Relaxed structures from a DFT study of Se on P's site at the coherent twin boundary on (111) in GaP (F-43m); a rotation twin

They can include metastable forms, forms that only their symmetry keeps from distorting, and reference structures, such as a clean host or a free molecule. Many lattices were held, and may come from another functional. Learned potentials proposed many of the starting structures, and made any amorphous part.

A periodic cell with the fault and a point defect at one site (144 Ga, 143 P and 1 Se atoms, charge +1), relaxed in r2SCAN:
288
Lattice="11.5961 -6.695 0 0 13.3901 0 0 0 37.8991" pbc="T T T"
P 5.797 -3.346 2.348
P 9.663 -3.346 2.348
P 0 0.001 2.349
P 3.866 0.001 2.348
P 7.731 0.001 2.349
P 1.933 3.349 2.348
P 5.799 3.349 2.348
P 9.663 3.348 2.348
P 0 6.696 2.348
P 3.865 6.696 2.349
P 7.73 6.696 2.348
P 1.933 10.044 2.348
Ga 7.73 -4.462 3.128
Ga 1.933 -1.115 3.129
Ga 5.798 -1.114 3.13
Ga 9.663 -1.114 3.13
Ga 0 2.234 3.128
Ga 3.866 2.233 3.128
Ga 7.731 2.233 3.131
Ga 1.933 5.581 3.131
Ga 5.798 5.581 3.131
Ga 9.663 5.58 3.128
Ga 0 8.927 3.128
Ga 3.865 8.928 3.13
P 7.725 -4.459 5.501
P 11.595 -4.46 5.503
P 1.933 -1.115 5.503
P 5.797 -1.114 5.503
P 9.662 -1.114 5.503
P 3.868 2.236 5.501
P 7.729 2.233 5.504
P 11.595 2.228 5.501
P 1.932 5.581 5.504
P 5.796 5.581 5.504
P 9.66 5.58 5.503
P 3.864 8.928 5.503
Ga 9.657 -5.575 6.271
Ga 3.866 -2.231 6.285
Ga 7.729 -2.229 6.286
Ga 11.595 -2.228 6.285
Ga 1.936 1.12 6.271
Ga 5.798 1.117 6.286
Ga 9.661 1.117 6.286
Ga 3.864 4.467 6.286
Ga 7.727 4.464 6.285
Ga 11.595 4.459 6.271
Ga 1.933 7.812 6.286
Ga 5.795 7.812 6.286
P 9.641 -5.567 8.653
P 3.866 -2.232 8.658
P 7.726 -2.229 8.658
P 11.593 -2.226 8.658
P 1.949 1.128 8.653
P 5.797 1.119 8.658
P 9.66 1.115 8.658
P 11.593 4.443 8.653
P 3.864 4.466 8.658
P 7.724 4.463 8.658
P 1.93 7.81 8.658
P 5.793 7.813 8.658
Ga 11.593 -6.693 9.293
Ga 9.661 -3.334 9.447
Ga 3.873 -0.005 9.447
Ga 9.65 3.343 9.447
Ga 1.93 3.362 9.447
Ga 7.717 6.69 9.447
Ga 1.941 10.038 9.447
Ga 5.798 -3.348 9.455
Ga 7.728 0.001 9.452
Ga 11.593 0.005 9.455
Ga 5.792 3.347 9.456
Ga 3.862 6.697 9.453
P 9.659 -3.325 11.831
P 3.881 -0.01 11.831
P 7.727 0 11.834
P 11.593 0.001 11.837
P 5.794 3.348 11.837
P 9.641 3.337 11.831
P 1.93 3.37 11.831
P 3.862 6.695 11.834
P 7.708 6.685 11.831
Se 11.592 6.695 11.838
P 1.948 10.032 11.831
P 5.795 10.043 11.837
Ga 7.716 -2.222 12.64
Ga 11.592 -2.222 12.649
Ga 5.808 1.121 12.64
Ga 9.657 1.102 12.64
Ga 3.873 4.473 12.64
Ga 7.719 4.459 12.649
Ga 1.932 7.797 12.64
Ga 5.78 7.816 12.64
Ga 3.87 11.154 12.649
Ga 2.061 1.192 12.686
Ga 11.592 4.311 12.686
Ga 9.528 7.888 12.687
P 7.728 -2.231 15
P 11.593 -2.225 15.004
P 1.93 1.116 15.021
P 5.795 1.114 15
P 9.659 1.115 15
P 3.862 4.464 15
P 7.721 4.459 15.004
P 11.593 4.462 15.021
P 1.93 7.81 15
P 5.794 7.809 15
P 9.659 7.811 15.021
P 3.869 11.154 15.004
Ga 11.593 -4.448 15.8
Ga 5.798 -1.115 15.799
Ga 9.657 -1.114 15.799
Ga 3.874 2.238 15.805
Ga 7.727 2.227 15.799
Ga 11.593 2.217 15.805
Ga 1.933 5.581 15.799
Ga 5.791 5.581 15.799
Ga 9.646 5.57 15.8
Ga 3.862 8.922 15.799
Ga 7.715 8.933 15.805
Ga 1.944 12.265 15.8
P 11.594 -4.464 18.158
P 5.796 -1.117 18.158
P 9.66 -1.117 18.158
P 3.864 2.231 18.161
P 7.728 2.229 18.158
P 11.594 2.229 18.161
P 1.931 5.578 18.158
P 5.795 5.578 18.158
P 9.661 5.578 18.158
P 3.863 8.925 18.158
P 7.727 8.926 18.161
P 1.931 12.273 18.158
Ga 11.594 6.693 18.95
Ga 9.66 -3.347 18.952
Ga 3.865 -0.002 18.951
Ga 7.728 -0.002 18.952
Ga 11.594 -0.004 18.952
Ga 1.931 3.348 18.952
Ga 5.798 3.347 18.952
Ga 9.66 3.344 18.951
Ga 3.863 6.694 18.953
Ga 7.726 6.693 18.951
Ga 1.931 10.039 18.951
Ga 5.793 10.042 18.952
P 9.663 -3.349 21.311
P 3.865 -0.002 21.311
P 7.73 -0.001 21.312
P 1.932 3.346 21.311
P 5.798 3.346 21.312
P 9.663 3.346 21.311
P -0.001 6.693 21.312
P 3.865 6.694 21.312
P 7.73 6.694 21.311
P 1.932 10.041 21.311
P 5.797 10.041 21.312
P -0.001 13.389 21.31
Ga 7.73 -2.233 22.103
Ga 1.932 1.114 22.102
Ga 5.798 1.114 22.103
Ga 9.663 1.114 22.103
Ga 0 4.462 22.103
Ga 3.865 4.462 22.103
Ga 7.73 4.462 22.103
Ga 1.932 7.809 22.103
Ga 5.798 7.809 22.103
Ga 9.663 7.81 22.102
Ga -0.001 11.157 22.102
Ga 3.865 11.157 22.103
P 9.665 -5.58 24.464
P 3.866 -2.233 24.464
P 7.732 -2.233 24.464
P 1.934 1.115 24.464
P 5.799 1.115 24.464
P 9.665 1.115 24.464
P 0.001 4.462 24.465
P 3.867 4.462 24.464
P 7.732 4.462 24.464
P 1.934 7.81 24.464
P 5.799 7.81 24.464
P 0.001 11.157 24.464
Ga 7.732 -4.465 25.253
Ga 1.934 -1.117 25.253
Ga 5.799 -1.117 25.253
Ga 9.664 -1.117 25.253
Ga 0.001 2.231 25.253
Ga 3.866 2.23 25.253
Ga 7.732 2.23 25.253
Ga 1.934 5.578 25.253
Ga 5.799 5.578 25.253
Ga 9.665 5.578 25.253
Ga 0.001 8.926 25.253
Ga 3.866 8.925 25.253
P 7.734 -4.464 27.616
P 1.935 -1.117 27.616
P 5.801 -1.116 27.616
P 9.666 -1.117 27.616
P 0.003 2.231 27.616
P 3.868 2.231 27.616
P 7.734 2.231 27.616
P 1.935 5.579 27.616
P 5.801 5.579 27.616
P 9.666 5.579 27.616
P 0.003 8.926 27.616
P 3.868 8.926 27.616
Ga 5.801 -3.348 28.409
Ga 9.666 -3.348 28.409
Ga 0.003 -0.001 28.409
Ga 3.868 -0.001 28.409
Ga 7.733 -0.001 28.409
Ga 1.935 3.347 28.409
Ga 5.801 3.347 28.409
Ga 9.666 3.347 28.409
Ga 0.003 6.694 28.409
Ga 3.868 6.694 28.409
Ga 7.733 6.694 28.409
Ga 1.935 10.042 28.409
P 5.801 -3.348 30.786
P 9.667 -3.348 30.786
P 0.003 0 30.786
P 3.868 0 30.786
P 7.734 0 30.786
P 1.936 3.347 30.786
P 5.801 3.347 30.786
P 9.667 3.347 30.786
P 0.003 6.695 30.786
P 3.869 6.695 30.786
P 7.734 6.695 30.786
P 1.936 10.042 30.786
Ga 7.734 -4.464 31.574
Ga 1.936 -1.116 31.574
Ga 5.801 -1.116 31.574
Ga 9.667 -1.116 31.574
Ga 0.003 2.232 31.574
Ga 3.868 2.232 31.574
Ga 7.734 2.231 31.574
Ga 1.936 5.579 31.574
Ga 5.801 5.579 31.574
Ga 9.667 5.579 31.574
Ga 0.003 8.927 31.574
Ga 3.868 8.927 31.574
P 7.733 -4.463 33.94
P 1.935 -1.116 33.94
P 5.801 -1.116 33.94
P 9.666 -1.116 33.94
P 0.003 2.232 33.94
P 3.868 2.232 33.94
P 7.733 2.232 33.94
P 1.935 5.579 33.94
P 5.801 5.579 33.94
P 9.666 5.579 33.94
P 0.003 8.927 33.94
P 3.868 8.927 33.94
Ga 9.666 -5.579 34.724
Ga 3.868 -2.231 34.724
Ga 7.734 -2.231 34.724
Ga 1.936 1.116 34.724
Ga 5.801 1.116 34.724
Ga 9.666 1.116 34.724
Ga 0.003 4.463 34.724
Ga 3.868 4.464 34.724
Ga 7.734 4.464 34.724
Ga 1.936 7.811 34.724
Ga 5.801 7.811 34.724
Ga 0.003 11.159 34.724
P 9.665 -5.578 37.094
P 3.867 -2.231 37.093
P 7.733 -2.231 37.093
P 1.935 1.117 37.094
P 5.8 1.117 37.093
P 9.665 1.117 37.093
P 0.002 4.464 37.093
P 3.867 4.464 37.093
P 7.733 4.464 37.093
P 1.934 7.812 37.093
P 5.8 7.812 37.093
P 0.002 11.159 37.094
Ga 5.8 -3.346 37.875
Ga 9.665 -3.347 37.876
Ga 0.002 0.001 37.877
Ga 3.867 0.001 37.876
Ga 7.732 0.001 37.876
Ga 1.934 3.349 37.876
Ga 5.8 3.349 37.876
Ga 9.665 3.348 37.876
Ga 0.002 6.696 37.876
Ga 3.867 6.696 37.876
Ga 7.732 6.696 37.876
Ga 1.935 10.043 37.876

A periodic cell with the fault and a point defect at one site (144 Ga, 143 P and 1 Se atoms, charge +1), relaxed in r2SCAN:
288
Lattice="11.5961 -6.695 0 0 13.3901 0 0 0 37.8991" pbc="T T T"
P 5.801 -3.345 2.347
P 9.662 -3.342 2.344
P 0.001 0.002 2.347
P 3.87 0.002 2.347
P 7.735 0.003 2.347
P 9.666 3.35 2.347
P 1.936 3.353 2.347
P 5.805 3.353 2.344
P 0.002 6.699 2.347
P 3.869 6.699 2.347
P 7.732 6.698 2.347
P 1.935 10.041 2.344
Ga 7.733 -4.461 3.131
Ga 11.594 -4.457 3.115
Ga 1.936 -1.118 3.115
Ga 5.804 -1.114 3.127
Ga 9.667 -1.112 3.13
Ga 3.873 2.238 3.115
Ga 7.734 2.234 3.131
Ga 1.936 5.586 3.127
Ga 5.8 5.583 3.13
Ga 9.663 5.581 3.127
Ga 0.002 8.93 3.131
Ga 3.869 8.93 3.131
P 7.732 -4.461 5.504
P 11.58 -4.449 5.497
P 5.808 -1.117 5.502
P 9.666 -1.112 5.504
P 3.887 2.246 5.497
P 7.734 2.234 5.504
P 1.935 5.591 5.502
P 5.801 5.583 5.504
P 9.659 5.578 5.502
P 0.002 8.929 5.504
P 3.868 8.929 5.504
P 1.935 12.255 5.497
Ga 1.936 1.119 6.13
Ga 3.882 -2.232 6.286
Ga 7.739 -2.232 6.296
Ga 5.811 1.108 6.286
Ga 9.666 1.119 6.293
Ga 0.007 4.481 6.286
Ga 3.863 4.481 6.286
Ga 7.727 4.463 6.296
Ga 11.584 4.463 6.286
Ga 1.935 7.821 6.296
Ga 5.8 7.814 6.293
Ga 9.656 7.803 6.286
P 9.645 -5.567 8.658
P 7.733 -2.23 8.664
P 11.579 -2.218 8.657
Se 1.934 1.117 8.662
P 5.818 1.128 8.658
P 9.665 1.118 8.661
P 3.885 4.476 8.658
P 7.731 4.465 8.664
P 1.934 7.814 8.664
P 5.799 7.813 8.661
P 0 11.138 8.658
P 3.867 11.139 8.658
Ga 5.811 -3.355 9.471
Ga 9.657 -3.341 9.481
Ga 3.997 -0.074 9.517
Ga 7.746 -0.003 9.47
Ga 11.595 0.016 9.471
Ga 9.653 3.34 9.47
Ga 5.807 3.354 9.481
Ga 1.934 3.5 9.517
Ga 11.466 6.621 9.517
Ga 3.869 6.712 9.47
Ga 7.718 6.692 9.47
Ga 1.934 10.035 9.481
P 5.8 -3.349 11.844
P 9.662 -3.346 11.85
P 7.733 -0.001 11.843
P 5.799 3.349 11.85
P 9.661 3.346 11.844
P -0.001 6.698 11.844
P 3.865 6.698 11.843
P 7.728 6.694 11.844
P 1.932 10.041 11.85
P 3.872 -0.004 11.863
P 1.932 3.356 11.862
P 11.588 6.691 11.863
Ga 7.727 -2.23 12.645
Ga 1.932 1.116 12.636
Ga 9.662 1.116 12.644
Ga 7.733 4.465 12.645
Ga 1.932 7.808 12.645
Ga 5.797 7.811 12.643
Ga 11.585 -2.223 12.651
Ga 5.81 1.12 12.65
Ga 11.593 4.449 12.65
Ga 3.875 4.472 12.65
Ga 9.649 7.816 12.65
Ga 3.867 11.145 12.651
P 7.729 -2.233 15.003
P 11.594 -2.231 15.006
P 1.931 1.114 14.994
P 5.798 1.114 15.006
P 9.662 1.114 15.002
P 3.864 4.464 15.006
P 7.728 4.462 15.003
P 11.593 4.461 15.006
P 1.931 7.81 15.003
P 5.796 7.81 15.002
P 9.66 7.809 15.006
P 3.865 11.155 15.006
Ga 11.593 -4.464 15.793
Ga 5.798 -1.118 15.797
Ga 9.659 -1.116 15.797
Ga 3.864 2.231 15.793
Ga 7.731 2.231 15.797
Ga 11.594 2.228 15.797
Ga 1.931 5.579 15.797
Ga 5.798 5.579 15.797
Ga 9.659 5.576 15.797
Ga 3.863 8.923 15.797
Ga 7.727 8.926 15.797
Ga 1.931 12.271 15.793
P 11.594 -4.467 18.153
P 5.795 -1.119 18.157
P 9.66 -1.119 18.157
P 3.861 2.228 18.153
P 7.728 2.229 18.157
P 11.593 2.228 18.157
P 1.93 5.576 18.157
P 5.795 5.577 18.157
P 9.66 5.576 18.157
P 3.862 8.923 18.157
P 7.728 8.924 18.157
P 1.93 12.272 18.153
Ga 9.661 -3.351 18.946
Ga 3.862 -0.003 18.947
Ga 7.728 -0.003 18.948
Ga 11.593 -0.003 18.948
Ga 1.929 3.344 18.947
Ga 5.794 3.344 18.946
Ga 9.66 3.344 18.948
Ga 3.862 6.692 18.948
Ga 7.728 6.692 18.948
Ga 11.593 6.692 18.946
Ga 1.929 10.04 18.946
Ga 5.795 10.039 18.948
P 9.661 -3.351 21.308
P 3.862 -0.003 21.308
P 7.728 -0.003 21.309
P 11.593 -0.003 21.309
P 1.93 3.344 21.308
P 5.795 3.344 21.308
P 9.661 3.345 21.309
P 3.863 6.692 21.309
P 7.728 6.692 21.309
P 11.594 6.692 21.308
P 1.93 10.04 21.308
P 5.795 10.04 21.309
Ga 7.728 -2.235 22.098
Ga 11.593 -2.235 22.098
Ga 1.93 1.113 22.098
Ga 5.795 1.113 22.098
Ga 9.661 1.113 22.099
Ga 3.862 4.46 22.098
Ga 7.728 4.46 22.098
Ga 11.594 4.46 22.098
Ga 1.93 7.808 22.098
Ga 5.795 7.808 22.099
Ga 9.661 7.808 22.098
Ga 3.862 11.156 22.098
P 7.729 -2.234 24.461
P 11.594 -2.234 24.461
P 1.931 1.113 24.462
P 5.796 1.114 24.462
P 9.661 1.113 24.462
P 3.863 4.461 24.461
P 7.729 4.461 24.461
P 11.594 4.461 24.461
P 1.931 7.809 24.461
P 5.796 7.808 24.462
P 9.662 7.808 24.462
P 3.863 11.156 24.461
Ga 11.594 -4.465 25.249
Ga 5.796 -1.118 25.249
Ga 9.661 -1.118 25.249
Ga 3.863 2.229 25.249
Ga 7.729 2.229 25.249
Ga 11.594 2.23 25.249
Ga 1.931 5.577 25.249
Ga 5.796 5.577 25.249
Ga 9.661 5.577 25.249
Ga 3.863 8.924 25.249
Ga 7.729 8.924 25.249
Ga 1.931 12.272 25.249
P 5.797 -1.117 27.613
P 9.662 -1.117 27.613
P -0.001 2.23 27.613
P 3.864 2.23 27.613
P 7.73 2.23 27.613
P 1.932 5.578 27.613
P 5.797 5.578 27.613
P 9.662 5.578 27.613
P -0.001 8.925 27.613
P 3.864 8.925 27.613
P 7.73 8.925 27.613
P 1.932 12.273 27.613
Ga 9.662 -3.349 28.405
Ga 3.864 -0.001 28.405
Ga 7.73 -0.001 28.405
Ga 1.932 3.346 28.405
Ga 5.797 3.346 28.405
Ga 9.662 3.346 28.405
Ga -0.001 6.694 28.405
Ga 3.864 6.694 28.405
Ga 7.73 6.694 28.405
Ga 1.932 10.041 28.405
Ga 5.797 10.041 28.405
Ga -0.001 13.389 28.405
P 5.798 -3.347 30.784
P 9.664 -3.347 30.784
P 0 0 30.784
P 3.866 0 30.783
P 7.731 0 30.784
P 1.933 3.347 30.783
P 5.798 3.348 30.784
P 9.664 3.348 30.784
P 0 6.695 30.784
P 3.866 6.695 30.784
P 7.731 6.695 30.784
P 1.933 10.043 30.784
Ga 7.732 -4.463 31.57
Ga 1.933 -1.116 31.57
Ga 5.799 -1.115 31.57
Ga 9.664 -1.116 31.57
Ga 0.001 2.232 31.57
Ga 3.866 2.232 31.57
Ga 7.732 2.232 31.57
Ga 1.933 5.579 31.57
Ga 5.799 5.58 31.57
Ga 9.664 5.579 31.57
Ga 0.001 8.927 31.57
Ga 3.866 8.927 31.57
P 7.732 -4.462 33.938
P 1.934 -1.115 33.938
P 5.8 -1.115 33.937
P 9.665 -1.114 33.938
P 0.002 2.233 33.938
P 3.867 2.233 33.938
P 7.732 2.233 33.938
P 1.934 5.581 33.937
P 5.8 5.581 33.938
P 9.665 5.581 33.937
P 0.002 8.928 33.938
P 3.867 8.928 33.938
Ga 9.665 -5.578 34.72
Ga 3.867 -2.23 34.72
Ga 7.733 -2.23 34.72
Ga 1.935 1.117 34.72
Ga 5.8 1.117 34.72
Ga 9.665 1.118 34.72
Ga 0.002 4.465 34.72
Ga 3.867 4.465 34.72
Ga 7.733 4.465 34.72
Ga 1.935 7.812 34.72
Ga 5.8 7.812 34.72
Ga 0.002 11.16 34.72
P 9.665 -5.577 37.091
P 3.868 -2.23 37.091
P 7.733 -2.229 37.091
P 1.935 1.118 37.092
P 5.801 1.118 37.091
P 9.666 1.118 37.091
P 0.002 4.466 37.091
P 3.868 4.466 37.091
P 7.734 4.466 37.09
P 1.935 7.813 37.091
P 5.801 7.813 37.091
P 0.002 11.16 37.091
Ga 5.801 -3.345 37.873
Ga 9.665 -3.345 37.871
Ga 0.002 0.002 37.871
Ga 3.869 0.002 37.871
Ga 7.734 0.002 37.873
Ga 9.666 3.35 37.873
Ga 1.935 3.351 37.871
Ga 5.801 3.351 37.87
Ga 0.003 6.698 37.873
Ga 3.868 6.698 37.873
Ga 7.733 6.697 37.873
Ga 1.935 10.044 37.871

A periodic cell with the fault and a point defect at one site (144 Ga, 143 P and 1 Se atoms, charge +1), relaxed in r2SCAN:
288
Lattice="11.5961 -6.695 0 0 13.3901 0 0 0 37.8991" pbc="T T T"
P 9.659 -3.348 2.35
P 3.861 0 2.35
P 7.726 0 2.349
P 11.591 0 2.349
P 1.928 3.348 2.349
P 5.793 3.348 2.35
P 9.659 3.347 2.349
P 3.861 6.695 2.349
P 7.726 6.695 2.349
P 11.592 6.695 2.35
P 1.928 10.043 2.35
P 5.793 10.043 2.349
Ga 11.592 -4.463 3.133
Ga 5.794 -1.115 3.132
Ga 9.659 -1.116 3.132
Ga 3.861 2.232 3.132
Ga 7.727 2.232 3.132
Ga 11.592 2.231 3.132
Ga 1.929 5.579 3.132
Ga 5.794 5.58 3.132
Ga 9.659 5.579 3.132
Ga 3.861 8.927 3.132
Ga 7.726 8.927 3.132
Ga 1.929 12.274 3.133
P 11.592 -4.464 5.504
P 5.794 -1.116 5.503
P 9.658 -1.116 5.503
P 3.861 2.231 5.504
P 7.728 2.232 5.503
P 11.592 2.23 5.503
P 1.929 5.579 5.503
P 5.795 5.579 5.503
P 9.66 5.579 5.503
P 3.861 8.926 5.503
P 7.725 8.927 5.503
P 1.929 12.274 5.504
Ga 7.727 -2.231 6.286
Ga 11.592 -2.231 6.283
Ga 1.929 1.116 6.284
Ga 5.796 1.116 6.283
Ga 9.66 1.116 6.287
Ga 3.862 4.464 6.283
Ga 7.728 4.463 6.286
Ga 11.592 4.462 6.283
Ga 1.929 7.81 6.286
Ga 5.794 7.81 6.287
Ga 9.658 7.811 6.283
Ga 3.862 11.157 6.284
P 7.728 -2.231 8.658
P 11.591 -2.231 8.655
P 1.93 1.115 8.66
P 5.799 1.116 8.655
P 9.661 1.115 8.659
P 3.865 4.465 8.655
P 7.73 4.463 8.658
P 11.593 4.459 8.655
P 1.93 7.809 8.658
P 5.795 7.811 8.659
P 9.657 7.811 8.656
P 3.863 11.155 8.656
Ga 9.66 -3.347 9.443
Ga 3.869 -0.003 9.432
Ga 7.73 -0.001 9.447
Ga 11.594 0 9.446
Ga 5.797 3.348 9.442
Ga 9.66 3.346 9.447
Ga 1.93 3.354 9.432
Ga 3.863 6.696 9.447
Ga 7.727 6.694 9.447
Ga 11.588 6.691 9.432
Ga 1.93 10.04 9.443
Ga 5.797 10.042 9.446
P 9.657 -3.345 11.829
P 3.885 -0.012 11.826
P 7.731 -0.001 11.832
P 9.663 3.345 11.833
P 1.932 3.369 11.825
P 5.804 3.35 11.829
P 0 6.694 11.832
P 3.865 6.694 11.832
P 7.729 6.694 11.833
P 11.576 6.683 11.826
P 1.933 10.034 11.829
P 5.798 10.041 11.832
Ga 1.932 1.115 12.461
Ga 9.653 -5.569 12.616
Ga 7.725 -2.23 12.625
Ga 11.582 -2.23 12.617
Ga 5.808 1.125 12.616
Ga 9.663 1.114 12.623
Ga 3.879 4.465 12.616
Ga 7.736 4.465 12.625
Ga 1.932 7.804 12.625
Ga 5.797 7.81 12.623
Ga 0.004 11.143 12.616
Ga 3.861 11.144 12.617
P 3.886 -2.244 14.988
P 7.733 -2.232 14.993
Se 1.935 1.115 14.992
P 5.819 1.105 14.987
P 9.665 1.114 14.99
P 11.58 4.45 14.987
P 0.002 4.484 14.987
P 3.869 4.484 14.987
P 7.734 4.462 14.993
P 1.935 7.809 14.993
P 5.8 7.81 14.991
P 9.646 7.8 14.987
Ga 11.468 -4.388 15.842
Ga 5.808 -1.121 15.802
Ga 9.654 -1.108 15.794
Ga 7.747 2.236 15.794
Ga 3.998 2.306 15.842
Ga 1.936 5.587 15.803
Ga 5.812 5.588 15.795
Ga 9.658 5.574 15.802
Ga 0 8.91 15.794
Ga 3.869 8.911 15.795
Ga 7.718 8.931 15.794
Ga 1.934 12.122 15.842
P 7.734 -4.465 18.156
P 1.936 -1.117 18.177
P 5.808 -1.12 18.159
P 9.668 -1.116 18.156
P 0.003 2.231 18.177
P 3.871 2.231 18.177
P 7.736 2.23 18.156
P 1.937 5.585 18.16
P 5.802 5.58 18.156
P 9.661 5.575 18.159
P 0.003 8.926 18.156
P 3.87 8.926 18.157
Ga 9.655 -3.341 18.962
Ga 3.883 -0.009 18.956
Ga 7.738 0.001 18.955
Ga 9.667 3.343 18.954
Ga 1.937 3.363 18.956
Ga 5.815 3.354 18.961
Ga 0.001 6.697 18.955
Ga 3.872 6.697 18.955
Ga 7.731 6.696 18.955
Ga 11.586 6.686 18.957
Ga 1.936 10.028 18.961
Ga 5.802 10.038 18.955
P 5.803 -3.349 21.314
P 9.667 -3.347 21.318
P 0.004 -0.001 21.314
P 3.87 -0.001 21.313
P 7.736 0 21.314
P 1.937 3.347 21.313
P 5.804 3.348 21.318
P 9.668 3.347 21.313
P 0.004 6.695 21.314
P 3.87 6.695 21.314
P 7.735 6.695 21.314
P 1.937 10.041 21.318
Ga 9.666 -5.58 22.107
Ga 3.871 -2.234 22.107
Ga 7.733 -2.231 22.108
Ga 1.937 1.115 22.105
Ga 5.804 1.115 22.107
Ga 9.668 1.115 22.108
Ga 0.004 4.464 22.107
Ga 3.87 4.464 22.107
Ga 7.737 4.464 22.108
Ga 1.937 7.808 22.108
Ga 5.802 7.81 22.108
Ga 0.003 11.156 22.107
P 9.668 -5.58 24.467
P 3.87 -2.232 24.466
P 7.734 -2.232 24.467
P 1.937 1.116 24.465
P 5.802 1.116 24.466
P 9.668 1.116 24.467
P 0.004 4.464 24.466
P 3.869 4.463 24.466
P 7.735 4.463 24.468
P 1.936 7.811 24.467
P 5.802 7.811 24.468
P 0.004 11.159 24.467
Ga 7.735 -4.464 25.258
Ga 1.937 -1.116 25.257
Ga 5.802 -1.116 25.258
Ga 9.667 -1.116 25.258
Ga 0.004 2.232 25.257
Ga 3.869 2.231 25.257
Ga 7.735 2.231 25.258
Ga 1.937 5.579 25.258
Ga 5.802 5.579 25.257
Ga 9.667 5.579 25.259
Ga 0.003 8.927 25.258
Ga 3.869 8.927 25.258
P 7.732 -4.464 27.618
P 1.934 -1.116 27.617
P 5.799 -1.116 27.618
P 9.665 -1.116 27.618
P 0.001 2.231 27.617
P 3.867 2.231 27.618
P 7.732 2.231 27.618
P 1.934 5.578 27.618
P 5.799 5.579 27.618
P 9.665 5.579 27.619
P 0.001 8.926 27.618
P 3.867 8.926 27.618
Ga 5.799 -3.348 28.413
Ga 9.664 -3.348 28.412
Ga 0.002 0 28.413
Ga 3.866 -0.001 28.413
Ga 7.731 -0.001 28.413
Ga 1.934 3.346 28.412
Ga 5.799 3.347 28.413
Ga 9.664 3.347 28.413
Ga 0.001 6.694 28.413
Ga 3.866 6.694 28.412
Ga 7.732 6.694 28.413
Ga 1.933 10.042 28.412
P 5.798 -3.347 30.788
P 9.663 -3.347 30.787
P 0 0.001 30.788
P 3.865 0.001 30.788
P 7.731 0.001 30.788
P 1.932 3.348 30.787
P 5.798 3.349 30.788
P 9.663 3.348 30.788
P 0 6.696 30.788
P 3.865 6.696 30.787
P 7.731 6.696 30.788
P 1.932 10.043 30.787
Ga 7.731 -4.462 31.577
Ga 1.933 -1.115 31.578
Ga 5.798 -1.115 31.577
Ga 9.663 -1.115 31.577
Ga 0 2.233 31.577
Ga 3.865 2.233 31.577
Ga 7.731 2.232 31.577
Ga 1.933 5.58 31.577
Ga 5.798 5.58 31.578
Ga 9.663 5.58 31.577
Ga 0 8.928 31.577
Ga 3.865 8.928 31.577
P 7.728 -4.463 33.941
P 11.594 -4.463 33.941
P 1.93 -1.115 33.941
P 5.795 -1.115 33.941
P 9.661 -1.115 33.941
P 3.863 2.233 33.941
P 7.728 2.233 33.941
P 11.593 2.232 33.941
P 1.93 5.58 33.941
P 5.795 5.58 33.941
P 9.661 5.58 33.941
P 3.862 8.928 33.941
Ga 9.661 -5.578 34.727
Ga 3.863 -2.23 34.727
Ga 7.728 -2.231 34.727
Ga 11.594 -2.231 34.727
Ga 1.93 1.117 34.728
Ga 5.795 1.116 34.727
Ga 9.661 1.117 34.727
Ga 3.862 4.464 34.727
Ga 7.728 4.464 34.727
Ga 11.593 4.464 34.727
Ga 1.93 7.812 34.727
Ga 5.795 7.812 34.727
P 7.726 -2.231 37.094
P 11.591 -2.231 37.094
P 1.928 1.116 37.095
P 5.793 1.117 37.095
P 9.659 1.116 37.094
P 3.861 4.464 37.094
P 7.726 4.464 37.094
P 11.591 4.464 37.094
P 1.928 7.812 37.094
P 5.793 7.812 37.094
P 9.659 7.811 37.094
P 3.86 11.159 37.094
Ga 9.659 -3.347 37.879
Ga 3.861 0.001 37.879
Ga 7.726 0.001 37.879
Ga 11.592 0 37.879
Ga 1.928 3.348 37.879
Ga 5.794 3.348 37.88
Ga 9.659 3.348 37.879
Ga 3.861 6.696 37.879
Ga 7.726 6.696 37.879
Ga 11.592 6.696 37.88
Ga 1.928 10.043 37.879
Ga 5.793 10.043 37.879
